Relaxed crystal structures

ScCu2 (I4/mmm), relaxed in PBEsol:
{"group": "I4/mmm", "cell": {"a": 3.251, "c": 8.242}, "sites": [["Sc", "2a", 0, 0, 0], ["Cu", "4e", 0, 0, 0.3258]]}

Sc3Fe2Si3 (Cmcm), no spin, relaxed in r2SCAN:
{"group": "Cmcm", "cell": {"a": 3.933, "b": 9.874, "c": 12.843}, "sites": [["Sc", "4c", 0, 0.1377, 0.25], ["Sc", "8f", 0, 0.4176, 0.1119], ["Fe", "8f", 0, 0.2858, 0.5815], ["Si", "4c", 0, 0.8274, 0.25], ["Si", "8f", 0, 0.118, 0.0406]]}
